Relaxed point defects in Ta5SiGa2 (I4/mcm)

Each is one defect in a periodic cell, named by the atoms that it adds and removes. Nearby atoms may have rearranged, and its site needn't be the most stable one. Unless it was free, the lattice is the bulk crystal's, which may come from another functional.

One interstitial N atom (Ga12NSi6Ta30), relaxed in r2SCAN with the lattice free:
49
Lattice="0.0218 -10.1708 0 10.1708 -0.0218 0 5.0745 5.0745 7.6468" pbc="T T T"
Ta 10.19 -5.1 1.234
Si 5.086 -5.04 1.263
Ta 5.049 -0.048 1.273
Si 10.229 -0.033 1.263
Ta 9.423 -7.993 2.492
Ta 4.348 -7.274 2.537
Ga 1.695 -6.779 2.509
Ta 7.297 -5.867 2.492
Ta 2.884 -4.343 2.484
Ga 8.489 -3.424 2.509
Ta 5.852 -2.864 2.535
Ta 10.925 -2.235 2.484
Ta 7.994 -0.772 2.537
Ta 2.234 0.754 2.535
Ga 3.39 -1.708 2.562
Ga 6.776 1.678 2.703
Si 5.113 -5.081 3.794
Ta 10.178 -5.113 3.775
Ta 5.081 -0.016 3.813
Si 10.188 -0.006 3.794
Ga 11.872 -3.418 4.886
Ga 8.486 -6.804 5.026
Ta 13.09 -5.868 5.051
Ta 7.33 -4.342 5.053
Ta 4.326 -2.897 5.097
Ta 9.422 -2.2 5.051
Ga 6.77 -1.704 5.079
Ta 12.371 -0.793 5.097
Ta 7.959 0.732 5.104
Ga 3.393 1.672 5.079
Ta 10.926 2.211 5.053
Ta 5.829 2.861 5.104
Si 5.154 -5.108 6.325
Ta 10.146 -5.144 6.315
Si 10.161 0.035 6.325
Ta 5.094 -0.004 6.354
Ta 13.181 -4.389 7.617
N 11.277 -4.013 7.617
Ga 8.442 -3.403 7.617
Ta 5.849 -2.895 7.617
Ta 10.901 -2.109 7.617
Ga 13.59 -1.7 7.617
Ta 7.981 -0.76 7.617
Ta 12.374 0.729 7.617
Ga 6.77 1.672 7.617
Ta 9.405 2.218 7.617
Ta 14.509 2.861 7.617
Ga 11.865 3.323 7.617
Ta 7.316 4.308 7.617
